Relaxed surfaces of Mn2Fe3Ge (P63/mmc)

Miller indices refer to the conventional cell with roughly a = 4.9 Å, c = 7.8 Å. A slab's termination, or an adsorbate's site, needn't be the most stable one. Unless it was free, the lattice is the bulk crystal's, which may come from another functional.

A (10-10) slab (36 Fe, 12 Ge and 24 Mn atoms, net moment 180.7 μB), relaxed in r2SCAN:
72
Lattice="7.7989 0 0 0 9.6988 0 0 0 26.8791" pbc="T T F"
Ge 0.031 9.694 7.338
Ge 3.869 9.694 7.338
Fe 5.849 1.216 7.913
Fe 5.849 3.629 7.95
Fe 5.849 6.062 7.944
Fe 5.849 8.475 7.908
Fe 1.95 4.844 8.481
Fe 1.95 9.697 8.607
Mn 0.417 2.357 8.656
Mn 3.482 2.357 8.656
Mn 0.418 7.337 8.652
Mn 3.481 7.337 8.652
Fe 5.849 2.432 9.886
Mn 4.386 4.847 9.896
Mn 7.312 4.847 9.896
Fe 5.849 7.26 9.88
Mn 4.421 9.696 10.015
Mn 7.278 9.696 10.015
Fe 1.95 3.682 10.519
Fe 1.95 6.012 10.514
Fe 1.95 1.163 10.609
Fe 1.95 8.534 10.603
Ge 3.902 2.432 11.367
Ge 7.797 2.432 11.367
Ge 3.904 7.264 11.355
Ge 7.795 7.264 11.355
Fe 5.849 1.163 12.102
Fe 5.849 3.684 12.082
Fe 5.849 6.005 12.081
Fe 5.849 8.54 12.1
Mn 0.49 4.84 12.716
Mn 3.41 4.84 12.716
Mn 0.493 0.009 12.757
Mn 3.406 0.009 12.757
Fe 1.95 2.44 12.791
Fe 1.95 7.26 12.772
Fe 5.849 0.014 14.108
Fe 5.849 4.834 14.089
Mn 4.393 7.265 14.122
Mn 7.306 7.265 14.122
Mn 4.389 2.434 14.163
Mn 7.309 2.434 14.163
Fe 1.95 1.269 14.799
Fe 1.95 3.59 14.797
Fe 1.95 6.111 14.777
Fe 1.95 8.433 14.779
Ge 0.004 0.01 15.524
Ge 3.895 0.01 15.524
Ge 0.002 4.842 15.512
Ge 3.897 4.842 15.512
Fe 5.849 6.111 16.27
Fe 5.849 8.439 16.276
Fe 5.849 1.263 16.365
Fe 5.849 3.593 16.36
Mn 0.521 7.277 16.865
Mn 3.378 7.277 16.865
Fe 1.95 0.015 16.999
Mn 0.487 2.427 16.984
Mn 3.413 2.427 16.984
Fe 1.95 4.842 16.993
Mn 4.317 4.918 18.223
Mn 7.382 4.918 18.223
Mn 4.318 9.636 18.227
Mn 7.381 9.636 18.227
Fe 5.849 7.276 18.272
Fe 5.849 2.43 18.398
Fe 1.95 1.212 18.936
Fe 1.95 3.645 18.93
Fe 1.95 6.059 18.966
Fe 1.95 8.498 18.971
Ge 3.93 7.278 19.541
Ge 7.768 7.278 19.541

A (10-10) slab (18 Fe, 6 Ge and 12 Mn atoms, net moment 90.5 μB), relaxed in r2SCAN with the first 12 atoms held:
36
Lattice="4.8494 0 0 0 7.7989 0 0 0 26.1496" pbc="T T F"
Ge 2.425 0 11.34
Ge 2.425 3.899 11.34
Fe 1.161 5.849 12.069
Fe 3.688 5.849 12.069
Mn 0 0.486 12.74
Mn 0 3.414 12.74
Fe 2.425 1.95 12.799
Mn 2.425 4.385 14.14
Fe 0 5.849 14.08
Mn 2.425 7.313 14.14
Fe 1.264 1.95 14.81
Fe 3.586 1.95 14.81
Ge 0 0.043 7.313
Ge 0 3.857 7.313
Fe 1.205 5.849 7.888
Fe 3.645 5.849 7.888
Mn 2.425 0.438 8.595
Fe 0 1.95 8.588
Mn 2.425 3.462 8.595
Fe 2.425 5.849 9.857
Mn 0 4.403 9.979
Mn 0 7.295 9.979
Fe 1.164 1.95 10.59
Fe 3.686 1.95 10.59
Ge 0 3.905 15.488
Ge 0 7.793 15.488
Fe 1.259 5.849 16.339
Fe 3.59 5.849 16.339
Mn 2.425 0.499 16.961
Fe 0 1.95 16.972
Mn 2.425 3.401 16.961
Mn 0 4.305 18.199
Mn 0 7.393 18.199
Fe 2.425 5.849 18.374
Fe 1.198 1.95 18.909
Fe 3.651 1.95 18.909

A (11-20) slab (30 Fe, 10 Ge and 20 Mn atoms, net moment 152.1 μB), relaxed in r2SCAN:
60
Lattice="7.7989 0 0 0 8.3994 0 0 0 26.3009" pbc="T T F"
Fe 1.95 3.639 7.182
Fe 5.849 4.761 7.182
Ge 0 0 8.328
Ge 3.899 0 8.328
Fe 1.95 1.454 8.264
Fe 5.849 6.946 8.264
Mn 4.301 2.797 8.44
Mn 7.397 2.797 8.44
Mn 0.402 5.602 8.44
Mn 3.498 5.602 8.44
Fe 1.95 3.48 9.447
Fe 5.849 4.92 9.447
Fe 5.849 0.708 9.534
Fe 1.95 7.691 9.534
Mn 0.5 1.375 10.739
Mn 3.4 1.375 10.739
Fe 5.849 2.735 10.703
Fe 1.95 5.664 10.703
Mn 4.399 7.025 10.739
Mn 7.299 7.025 10.739
Ge 0 4.2 10.787
Ge 3.899 4.2 10.787
Fe 5.849 0.729 11.875
Fe 1.95 7.671 11.875
Fe 1.95 3.467 12
Fe 5.849 4.933 12
Ge 0 0 13.15
Ge 3.899 0 13.15
Fe 1.95 1.449 13.15
Mn 4.392 2.8 13.15
Mn 7.306 2.8 13.15
Mn 0.493 5.599 13.15
Mn 3.407 5.599 13.15
Fe 5.849 6.95 13.15
Fe 1.95 3.467 14.3
Fe 5.849 4.933 14.3
Fe 5.849 0.729 14.426
Fe 1.95 7.671 14.426
Ge 0 4.2 15.514
Ge 3.899 4.2 15.514
Mn 0.5 1.375 15.562
Mn 3.4 1.375 15.562
Fe 5.849 2.735 15.598
Fe 1.95 5.664 15.598
Mn 4.399 7.025 15.562
Mn 7.299 7.025 15.562
Fe 5.849 0.708 16.767
Fe 1.95 7.691 16.767
Fe 1.95 3.48 16.854
Fe 5.849 4.92 16.854
Mn 4.301 2.797 17.861
Mn 7.397 2.797 17.861
Mn 0.402 5.602 17.861
Mn 3.498 5.602 17.861
Ge 0 0 17.973
Ge 3.899 0 17.973
Fe 1.95 1.454 18.037
Fe 5.849 6.946 18.037
Fe 1.95 3.639 19.119
Fe 5.849 4.761 19.119

A (0001) slab (12 Fe, 4 Ge and 8 Mn atoms, net moment 59 μB), relaxed in r2SCAN with the first 10 atoms held:
24
Lattice="4.8494 0 0 -2.4247 4.1997 0 0 0 29.3922" pbc="T T F"
Mn 0 2.8 11.525
Fe 1.264 0.73 12.989
Fe 3.586 0.73 12.989
Fe 2.425 2.741 12.989
Mn 0 2.8 14.453
Ge 0 0 14.939
Mn 2.425 1.4 15.424
Fe 0 1.459 16.889
Fe -1.161 3.47 16.889
Fe 1.161 3.47 16.889
Ge 0 0 7.113
Mn 2.425 1.4 7.761
Fe 0 1.444 9.082
Fe -1.174 3.478 9.082
Fe 1.174 3.478 9.082
Mn 2.425 1.4 10.549
Ge 0 0 11.047
Mn 2.425 1.4 18.316
Ge 0 0 18.833
Mn 0 2.8 19.326
Fe 1.246 0.719 20.828
Fe 3.603 0.719 20.828
Fe 2.425 2.761 20.828
Mn 0 2.8 22.029

A (10-11) slab (36 Fe, 12 Ge and 24 Mn atoms, net moment 181.9 μB), relaxed in r2SCAN:
72
Lattice="4.8494 0 0 0 17.7156 0 0 0 25.373" pbc="T T F"
Ge 0 3.323 7.268
Fe 0 0.948 7.393
Fe 2.425 10.35 7.685
Mn 0 15.874 7.75
Mn 2.425 7.2 7.784
Mn 2.425 2.371 8.178
Mn 0 11.177 8.399
Fe 1.229 4.827 8.682
Fe 3.621 4.827 8.682
Fe 1.19 13.479 8.69
Fe 3.659 13.479 8.69
Ge 2.425 15.618 8.869
Ge 0 6.906 8.957
Fe 1.174 0.032 9.172
Fe 3.675 0.032 9.172
Fe 1.263 9.001 9.279
Fe 3.586 9.001 9.279
Mn 0 2.51 9.847
Mn 2.425 11.418 9.992
Fe 2.425 3.867 10.441
Mn 2.425 6.648 10.515
Fe 0 12.684 10.526
Mn 0 15.431 10.464
Ge 2.425 1.429 10.777
Ge 0 10.271 10.964
Fe 2.425 16.723 11.112
Mn 0 5.127 11.215
Fe 0 7.89 11.223
Mn 2.425 13.952 11.206
Mn 0 0.344 11.797
Mn 2.425 9.206 11.917
Fe 1.166 2.806 12.376
Fe 3.683 2.806 12.376
Fe 1.264 11.675 12.484
Fe 3.586 11.675 12.484
Ge 2.425 4.875 12.686
Ge 0 13.733 12.686
Fe 1.264 15.792 12.889
Fe 3.586 15.792 12.889
Fe 1.166 6.945 12.997
Fe 3.683 6.945 12.997
Mn 2.425 0.545 13.456
Mn 0 9.407 13.576
Fe 0 1.861 14.15
Mn 0 4.624 14.158
Mn 2.425 13.514 14.167
Fe 2.425 10.743 14.261
Ge 0 17.196 14.409
Ge 2.425 8.322 14.596
Fe 0 14.783 14.847
Mn 2.425 3.103 14.858
Fe 2.425 5.884 14.932
Mn 0 12.036 14.909
Mn 2.425 16.048 15.381
Mn 0 7.241 15.526
Fe 1.263 0.75 16.094
Fe 3.586 0.75 16.094
Fe 1.174 9.719 16.201
Fe 3.675 9.719 16.201
Ge 0 2.845 16.416
Ge 2.425 11.848 16.504
Fe 1.229 4.924 16.691
Fe 3.621 4.924 16.691
Fe 1.19 13.987 16.683
Fe 3.659 13.987 16.683
Mn 0 16.29 16.974
Mn 2.425 7.38 17.195
Mn 2.425 2.55 17.589
Mn 0 11.593 17.623
Fe 2.425 17.117 17.688
Fe 0 8.803 17.98
Ge 0 6.428 18.105

A (10-12) slab (24 Fe, 8 Ge and 16 Mn atoms, net moment 122.1 μB), relaxed in r2SCAN:
48
Lattice="4.8494 0 0 0 11.4618 0 0 0 25.4695" pbc="T T F"
Mn 0 2.828 7.406
Fe 1.214 0.306 7.513
Fe 3.636 0.306 7.513
Fe 0 5.578 7.969
Mn 2.425 9.391 8.04
Ge 0 7.96 8.334
Ge 2.425 2.258 8.35
Fe 0 10.348 8.875
Mn 2.425 6.608 9.138
Fe 1.168 4.111 9.339
Fe 3.681 4.111 9.339
Mn 0 1.497 9.831
Mn 2.425 11.326 10.028
Fe 1.256 8.73 10.361
Fe 3.594 8.73 10.361
Mn 0 6.234 10.717
Fe 2.425 2.488 10.847
Ge 2.425 4.872 11.301
Ge 0 10.594 11.316
Fe 2.425 7.267 11.75
Mn 0 3.526 11.917
Fe 1.264 1.018 12.237
Fe 3.586 1.018 12.237
Mn 2.425 9.917 12.614
Mn 0 8.231 12.855
Fe 1.161 5.669 13.233
Fe 3.689 5.669 13.233
Mn 2.425 3.161 13.552
Fe 0 10.881 13.719
Ge 0 1.814 14.169
Ge 2.425 7.554 14.154
Fe 0 4.199 14.623
Mn 2.425 0.453 14.753
Fe 1.169 9.418 15.108
Fe 3.68 9.418 15.108
Mn 0 6.823 15.442
Mn 2.425 5.189 15.638
Fe 1.256 2.576 16.131
Fe 3.593 2.576 16.131
Mn 0 0.079 16.332
Fe 2.425 7.8 16.594
Ge 0 4.429 17.119
Ge 2.425 10.189 17.135
Mn 0 8.758 17.43
Fe 2.425 1.108 17.501
Fe 1.211 6.381 17.956
Fe 3.638 6.381 17.956
Mn 2.425 3.859 18.064

A (10-13) slab (30 Fe, 10 Ge and 20 Mn atoms, net moment 152.9 μB), relaxed in r2SCAN with the first 20 atoms held:
60
Lattice="4.8494 0 0 2.4247 14.8176 0 0 0 25.1167" pbc="T T F"
Mn 2.425 10.312 10.5
Fe 3.586 12.893 10.624
Fe 6.113 12.893 10.624
Mn 2.425 0.606 10.78
Fe 4.849 4.319 11.345
Ge 2.425 7.676 11.561
Fe 4.849 11.032 11.776
Mn 2.425 14.745 12.342
Fe 1.264 2.458 12.497
Fe 3.586 2.458 12.497
Mn 2.425 5.039 12.622
Mn 4.849 6.741 12.711
Ge 4.849 13.299 12.666
Fe 3.688 9.322 12.835
Fe 6.01 9.322 12.835
Mn 2.425 11.853 12.99
Fe 2.425 0.748 13.556
Ge 4.849 4.105 13.771
Fe 2.425 7.461 13.987
Mn 4.849 11.174 14.553
Ge 2.425 14.583 7.184
Fe 2.425 3.41 7.343
Ge 2.425 5.67 8.119
Mn 4.849 7.128 8.104
Fe 3.641 9.561 8.056
Fe 6.058 9.561 8.056
Fe 1.241 1.599 8.339
Fe 3.609 1.599 8.339
Mn 2.425 12.22 8.37
Mn 4.849 13.989 8.401
Mn 4.849 4.138 8.636
Fe 2.425 7.902 9.111
Ge 4.849 11.349 9.222
Fe 2.425 14.631 9.595
Mn 2.425 3.511 10.118
Fe 1.169 6.019 10.263
Fe 3.68 6.019 10.263
Ge 4.849 2.064 10.439
Mn 4.849 8.621 10.438
Fe 3.586 13.707 14.706
Fe 6.113 13.707 14.706
Mn 4.849 1.487 14.795
Mn 2.425 3.16 14.894
Ge 2.425 9.749 14.878
Fe 1.256 5.764 15.068
Fe 3.594 5.764 15.068
Mn 4.849 8.254 15.179
Fe 2.425 11.985 15.83
Ge 2.425 0.479 16.084
Fe 4.849 3.877 16.216
Mn 2.425 7.656 16.681
Mn 4.849 12.642 16.855
Mn 2.425 14.426 16.918
Fe 3.675 10.191 16.987
Fe 6.023 10.191 16.987
Mn 2.425 4.664 17.229
Ge 4.849 6.097 17.219
Fe 1.214 2.232 17.286
Fe 3.635 2.232 17.286
Fe 4.849 8.36 17.97

A (11-21) slab (30 Fe, 10 Ge and 20 Mn atoms, net moment 151.9 μB), relaxed in r2SCAN with the first 21 atoms held:
60
Lattice="8.3994 0 0 4.1997 8.1671 0 0 0 25.8079" pbc="T T F"
Mn 5.6 5.544 11.048
Ge 8.399 6.008 11.192
Mn 11.199 6.471 11.336
Fe 3.47 3.801 11.722
Fe 7.67 3.771 11.82
Fe 6.94 7.869 11.771
Mn 7 1.1 12.205
Ge 4.2 1.564 12.35
Mn 1.4 2.028 12.494
Fe 5.659 3.426 12.928
Fe 4.929 7.525 12.879
Fe 9.129 7.494 12.977
Mn 9.799 4.824 13.363
Ge 4.2 5.288 13.507
Mn 7 5.751 13.651
Fe 7.67 3.081 14.037
Fe 3.47 3.051 14.135
Fe 11.14 7.149 14.086
Mn 2.8 0.38 14.521
Ge 8.399 0.844 14.665
Mn 5.6 1.308 14.809
Fe 2.77 1.009 7.224
Fe 7.833 5.378 7.263
Mn 7.007 2.583 7.744
Ge 4.246 2.914 7.746
Mn 9.791 3.335 8.027
Fe 0.713 0.764 8.244
Fe 5.651 4.879 8.237
Fe 4.879 0.629 8.28
Mn 9.815 6.26 8.887
Ge 4.137 6.68 8.886
Mn 6.975 7.204 9.048
Fe 7.676 4.532 9.364
Fe 6.947 0.417 9.452
Fe 3.504 4.454 9.472
Mn 2.825 1.763 9.894
Ge 8.361 2.27 10.094
Mn 5.588 2.746 10.2
Fe 4.932 0.08 10.547
Fe 9.867 4.133 10.602
Fe 0.727 0.048 10.657
Fe 1.458 2.716 15.237
Fe 9.143 6.81 15.233
Fe 4.926 6.77 15.329
Mn 5.582 4.104 15.644
Ge 8.351 4.594 15.757
Mn 2.821 5.054 15.929
Fe 3.484 2.401 16.391
Fe 7.673 2.337 16.475
Fe 6.927 6.424 16.506
Mn 11.196 7.898 16.738
Ge 4.134 0.177 16.987
Mn 1.4 0.573 16.978
Fe 5.646 1.993 17.598
Fe 9.157 6.082 17.639
Fe 4.803 6.25 17.597
Mn 9.78 3.498 17.785
Ge 4.204 3.976 18.039
Mn 6.974 4.277 18.114
Fe 7.853 1.549 18.594

A (21-30) slab (42 Fe, 14 Ge and 28 Mn atoms, net moment 213.8 μB), relaxed in r2SCAN with the first 38 atoms held:
84
Lattice="7.7989 0 0 0 12.8303 0 0 0 26.3601" pbc="T T F"
Ge 0 9.165 10.799
Ge 3.899 9.165 10.799
Fe 5.849 1.394 11.008
Fe 5.849 7.732 11.075
Mn 0.486 6.415 11.328
Mn 3.414 6.415 11.328
Fe 1.95 12.792 11.283
Mn 4.385 3.666 11.857
Mn 7.313 3.666 11.857
Fe 5.849 10.12 11.902
Fe 1.95 2.349 12.111
Fe 1.95 8.687 12.178
Ge 0 0.916 12.386
Ge 3.899 0.916 12.386
Fe 5.849 5.976 12.595
Fe 5.849 12.314 12.662
Fe 1.95 4.543 12.871
Mn 0.486 10.997 12.915
Mn 3.414 10.997 12.915
Mn 4.385 8.248 13.445
Mn 7.313 8.248 13.445
Fe 5.849 1.872 13.489
Fe 1.95 6.932 13.698
Fe 1.95 0.439 13.765
Ge 0 5.499 13.974
Ge 3.899 5.499 13.974
Fe 5.849 4.066 14.249
Fe 5.849 10.559 14.182
Mn 0.486 2.749 14.503
Mn 3.414 2.749 14.503
Fe 1.95 9.126 14.458
Mn 4.385 0 15.032
Mn 7.313 0 15.032
Fe 5.849 6.454 15.077
Fe 1.95 11.514 15.285
Fe 1.95 5.021 15.352
Ge 0 10.081 15.561
Ge 3.899 10.081 15.561
Fe 5.849 9.024 7.191
Fe 1.95 7.915 7.395
Ge 0.021 12.761 7.797
Ge 3.878 12.761 7.797
Fe 5.849 11.369 7.87
Mn 0.414 10.102 8.279
Mn 3.486 10.102 8.279
Fe 5.849 0.873 8.749
Mn 4.307 7.341 8.798
Mn 7.392 7.341 8.798
Fe 1.95 5.988 8.894
Fe 1.95 12.366 8.998
Ge 0.001 4.585 9.241
Ge 3.899 4.585 9.241
Fe 5.849 9.608 9.386
Fe 5.849 3.193 9.521
Fe 1.95 8.203 9.65
Mn 0.412 1.813 9.784
Mn 3.487 1.813 9.784
Fe 5.849 5.542 10.284
Mn 4.411 11.905 10.317
Mn 7.287 11.905 10.317
Fe 1.95 10.601 10.5
Fe 1.95 4.112 10.563
Fe 5.849 2.303 15.788
Fe 5.849 8.631 15.907
Fe 1.95 0.886 16.066
Mn 0.496 7.317 16.118
Mn 3.403 7.317 16.118
Mn 4.317 4.56 16.499
Mn 7.381 4.56 16.499
Fe 5.849 11.046 16.709
Fe 1.95 3.229 16.851
Fe 1.95 9.632 16.95
Ge 3.903 1.831 17.108
Ge 7.795 1.831 17.108
Fe 5.849 6.85 17.42
Fe 5.849 0.434 17.452
Fe 1.95 5.539 17.582
Mn 0.411 11.916 17.563
Mn 3.488 11.916 17.563
Mn 4.308 9.205 18.086
Mn 7.39 9.205 18.086
Fe 1.95 7.879 18.373
Fe 5.849 11.347 18.963
Fe 1.95 10.207 19.152

A (11-22) slab (36 Fe, 12 Ge and 24 Mn atoms, net moment 181.7 μB), relaxed in r2SCAN:
72
Lattice="8.3994 0 0 0 9.1836 0 0 0 26.6346" pbc="T T F"
Fe 1.443 4.809 7.23
Mn 6.956 1.562 8.082
Fe 3.48 4.287 8.141
Mn 5.617 6.149 8.082
Ge 8.357 6.556 8.093
Fe 4.825 8.815 8.14
Fe 0.768 8.919 8.092
Ge 4.136 1.918 8.167
Fe 7.742 4.216 8.159
Mn 1.404 2.448 8.548
Mn 2.788 6.903 8.561
Fe 6.948 8.288 9.1
Fe 5.628 3.65 9.205
Mn 2.803 0.338 10.014
Mn 1.381 4.892 9.991
Fe 4.926 7.66 10.142
Fe 7.657 3.066 10.177
Fe 0.743 7.613 10.218
Ge 8.39 0.731 10.26
Fe 3.465 2.999 10.276
Ge 4.211 5.301 10.295
Mn 5.573 1.148 10.523
Mn 7.019 5.746 10.499
Fe 1.449 2.401 11.285
Fe 2.743 6.996 11.261
Mn 5.601 3.639 12.042
Mn 7.001 8.241 12.021
Fe 0.726 6.39 12.23
Fe 7.658 1.737 12.342
Fe 3.466 1.78 12.26
Ge 8.384 4.057 12.287
Fe 4.943 6.342 12.335
Ge 4.214 8.647 12.287
Mn 2.805 4.479 12.558
Mn 1.389 9.065 12.551
Fe 5.651 1.121 13.325
Fe 6.948 5.723 13.31
Mn 1.395 2.365 14.077
Mn 2.811 6.963 14.083
Fe 7.656 0.502 14.299
Ge 4.215 2.787 14.348
Fe 4.941 5.107 14.293
Ge 8.385 7.381 14.348
Fe 3.473 0.454 14.404
Fe 0.734 5.064 14.374
Mn 6.998 3.205 14.593
Mn 5.599 7.787 14.613
Fe 2.751 4.443 15.349
Fe 1.457 9.032 15.374
Mn 5.58 1.098 16.136
Mn 7.026 5.696 16.111
Ge 8.388 1.543 16.34
Fe 0.735 3.845 16.359
Ge 4.209 6.113 16.374
Fe 3.456 8.414 16.416
Fe 4.943 3.778 16.458
Fe 7.673 8.368 16.493
Mn 2.819 1.952 16.644
Mn 1.396 6.506 16.62
Fe 6.971 3.194 17.43
Fe 5.651 7.739 17.534
Mn 2.795 4.396 18.086
Mn 1.412 9.124 18.073
Ge 4.242 0.288 18.542
Fe 0.72 2.557 18.494
Fe 4.857 2.628 18.476
Ge 0.063 4.926 18.468
Fe 3.431 7.109 18.542
Fe 7.774 7.213 18.494
Mn 6.983 0.695 18.553
Mn 5.643 5.282 18.553
Fe 2.757 2.035 19.405

A (20-23) slab (42 Fe, 14 Ge and 28 Mn atoms, net moment 212.7 μB), relaxed in r2SCAN with the first 33 atoms held:
84
Lattice="4.8494 0 0 2.4247 20.0507 0 0 0 26.8694" pbc="T T F"
Fe 3.688 18.864 11.144
Fe 6.01 18.864 11.144
Mn 2.425 11.632 11.562
Ge 4.849 0.789 11.801
Mn 4.849 5.204 11.768
Mn 2.425 16.425 11.834
Mn 4.849 9.997 12.041
Fe 1.264 2.764 12.459
Fe 3.586 2.764 12.459
Fe 4.849 12.734 12.528
Ge 4.849 15.167 12.618
Fe 4.849 17.601 12.708
Fe 1.161 7.52 12.777
Fe 3.688 7.52 12.777
Mn 2.425 0.287 13.195
Ge 2.425 9.495 13.435
Mn 2.425 13.91 13.402
Mn 2.425 5.08 13.468
Mn 2.425 18.703 13.674
Fe 3.688 11.47 14.092
Fe 6.01 11.47 14.092
Fe 4.849 1.389 14.161
Ge 4.849 3.822 14.251
Fe 4.849 6.256 14.342
Fe 3.586 16.226 14.411
Fe 6.113 16.226 14.411
Mn 4.849 8.993 14.829
Mn 2.425 2.565 15.035
Mn 4.849 13.786 15.101
Ge 4.849 18.201 15.068
Mn 2.425 7.358 15.308
Fe 1.161 0.125 15.726
Fe 3.688 0.125 15.726
Mn 4.849 3.95 7.402
Fe 4.849 7.135 7.842
Fe 1.207 1.457 7.899
Fe 3.642 1.458 7.899
Ge 2.424 3.535 8.391
Mn 2.425 7.826 8.713
Mn 4.849 19.2 8.738
Mn 2.425 12.58 8.998
Fe 1.157 5.501 9.147
Fe 3.692 5.501 9.147
Fe 2.426 15.383 9.22
Ge 2.424 17.798 9.254
Fe 4.849 0.198 9.429
Fe 1.234 10.035 9.452
Fe 3.616 10.035 9.452
Mn 4.85 2.943 10.001
Ge 4.85 12.08 10.089
Mn 4.849 16.576 10.227
Mn 4.849 7.748 10.306
Mn 2.425 1.327 10.434
Fe 3.597 14.107 10.777
Fe 6.102 14.108 10.777
Fe 2.425 4.016 10.855
Ge 2.424 6.423 11.035
Fe 2.425 8.897 11.094
Fe 2.425 10.081 15.811
Ge 2.425 12.528 15.898
Fe 2.425 14.965 15.99
Fe 1.255 4.862 16.081
Fe 3.595 4.862 16.081
Mn 2.425 17.676 16.436
Mn 4.849 2.41 16.636
Mn 4.85 11.296 16.632
Ge 4.849 6.865 16.733
Mn 4.849 16.093 16.855
Fe 1.229 8.842 17.381
Fe 3.62 8.842 17.381
Fe 4.849 18.804 17.438
Ge 2.425 1.188 17.618
Fe 2.425 3.595 17.644
Fe 3.679 13.586 17.722
Fe 6.02 13.586 17.723
Mn 2.425 6.365 17.869
Mn 2.425 19.875 18.124
Mn 2.425 11.136 18.31
Ge 2.425 15.568 18.42
Ge 4.85 10.05 19.043
Fe 3.636 17.609 18.999
Fe 6.063 17.609 18.999
Fe 4.849 12.399 19.334
Mn 4.85 15.164 19.448

A (20-21) slab (36 Fe, 12 Ge and 24 Mn atoms, net moment 181 μB), relaxed in r2SCAN with the first 29 atoms held:
72
Lattice="4.8494 0 0 2.4247 16.1533 0 0 0 27.1073" pbc="T T F"
Fe 3.688 8.511 11.547
Fe 6.01 8.511 11.547
Mn 4.849 11.037 11.533
Fe 2.425 0.411 11.633
Ge 2.425 6.439 11.745
Fe 1.161 4.366 11.942
Fe 3.688 4.366 11.942
Fe 2.425 12.466 11.857
Mn 4.849 1.841 11.957
Mn 4.849 13.865 12.295
Ge 2.425 10.204 12.759
Mn 4.849 6.544 13.223
Mn 2.425 2.414 13.561
Fe 3.688 16.042 13.575
Fe 6.01 16.042 13.575
Fe 2.425 7.942 13.661
Ge 2.425 13.969 13.773
Fe 4.849 3.844 13.884
Mn 4.849 9.371 13.984
Fe 3.688 11.897 13.97
Fe 6.01 11.897 13.97
Mn 2.425 5.242 14.322
Ge 4.849 1.582 14.786
Mn 4.849 14.074 15.251
Fe 1.264 7.419 15.603
Fe 3.586 7.419 15.603
Mn 2.425 9.945 15.589
Fe 2.425 15.473 15.688
Ge 4.849 5.347 15.8
Mn 2.425 0.298 7.384
Fe 4.849 1.649 7.565
Fe 1.222 5.499 8.014
Fe 3.627 5.499 8.014
Mn 2.425 3.057 8.084
Mn 2.425 15.113 8.402
Ge 4.849 11.123 8.874
Mn 2.425 7.529 9.316
Fe 1.163 1.021 9.51
Fe 3.686 1.021 9.51
Mn 4.849 3.562 9.496
Fe 4.849 8.819 9.49
Ge 4.849 15.025 9.708
Fe 2.425 4.929 9.861
Fe 3.61 12.937 9.888
Fe 6.088 12.937 9.888
Mn 2.425 10.482 9.98
Mn 4.849 6.291 10.284
Ge 2.425 2.669 10.801
Mn 2.425 15.165 11.229
Fe 4.849 11.378 15.921
Mn 2.425 0.759 15.956
Fe 1.26 3.274 16.061
Fe 3.59 3.274 16.061
Mn 2.425 12.718 16.352
Ge 4.849 9.143 16.725
Mn 2.425 5.533 17.238
Mn 4.849 1.284 17.558
Fe 3.646 14.99 17.612
Fe 6.053 14.99 17.612
Fe 4.849 6.891 17.701
Ge 4.849 12.903 17.803
Mn 2.425 8.3 17.861
Fe 2.425 2.886 18.054
Fe 3.582 10.807 18.098
Fe 6.117 10.807 18.098
Mn 4.849 4.313 18.367
Ge 2.425 0.63 18.649
Mn 4.849 8.914 19.355
Ge 2.425 4.546 19.723
Fe 1.244 6.711 19.656
Fe 3.605 6.711 19.656
Fe 2.425 9.523 19.957

A (11-23) slab (36 Fe, 12 Ge and 24 Mn atoms, net moment 184.2 μB), relaxed in r2SCAN with the first 29 atoms held:
72
Lattice="8.3994 0 0 4.1997 10.6647 0 0 0 24.8813" pbc="T T F"
Mn 9.799 10.564 10.537
Fe 7.67 1.832 10.611
Fe 6.94 7.129 10.649
Fe 3.47 1.762 10.686
Mn 9.799 3.694 10.761
Ge 4.2 4.049 11.092
Mn 7 4.404 11.423
Fe 1.459 0.97 11.535
Fe 4.929 6.337 11.498
Fe 9.129 6.267 11.573
Mn 11.199 8.2 11.647
Ge 8.399 8.555 11.979
Mn 5.6 8.91 12.31
Fe 3.47 0.178 12.384
Fe 2.741 5.475 12.422
Fe 7.67 0.108 12.459
Mn 5.6 2.04 12.534
Ge 8.399 2.396 12.865
Mn 2.8 2.751 13.196
Fe 4.929 4.613 13.346
Fe 9.129 4.683 13.271
Fe 9.859 9.981 13.308
Mn 7 6.546 13.421
Ge 4.2 6.901 13.752
Mn 9.799 7.256 14.083
Fe 6.94 3.821 14.195
Fe 7.67 9.119 14.233
Fe 11.87 9.189 14.158
Mn 1.4 0.387 14.307
Fe 3.563 5.058 7.179
Mn 9.992 6.935 7.43
Ge 4.319 7.296 7.474
Fe 4.977 9.645 7.902
Fe 9.896 4.223 8.011
Fe 9.051 9.55 7.953
Mn 6.973 7.743 8.107
Mn 6.966 0.773 8.252
Ge 4.179 1.127 8.4
Fe 7.709 3.338 8.813
Fe 3.495 3.426 8.834
Fe 11.183 8.814 8.792
Mn 1.406 1.558 8.865
Mn 5.559 5.351 9.089
Ge 8.315 5.66 9.254
Mn 2.858 6.05 9.716
Fe 9.134 7.983 9.658
Fe 5.644 2.609 9.77
Fe 4.938 7.941 9.78
Mn 7.023 9.878 9.918
Ge 4.206 10.196 10.225
Ge 4.198 0.76 14.604
Mn 7.009 1.077 14.952
Fe 4.923 3.019 15.038
Mn 2.851 4.91 15.126
Fe 5.649 8.333 15.081
Fe 9.134 2.972 15.154
Ge 8.29 5.253 15.626
Mn 5.562 5.58 15.762
Fe 2.777 2.176 15.974
Fe 3.49 7.502 16.011
Fe 7.701 7.591 16.015
Mn 9.817 9.424 16.009
Ge 4.268 9.761 16.475
Mn 7.007 10.19 16.587
Mn 6.957 3.099 16.819
Fe 9.889 6.703 16.821
Fe 4.926 1.317 16.906
Fe 0.666 1.406 16.873
Ge 4.302 3.653 17.345
Mn 9.975 4.005 17.419
Fe 6.97 0.594 17.684
Fe 3.55 5.882 17.67
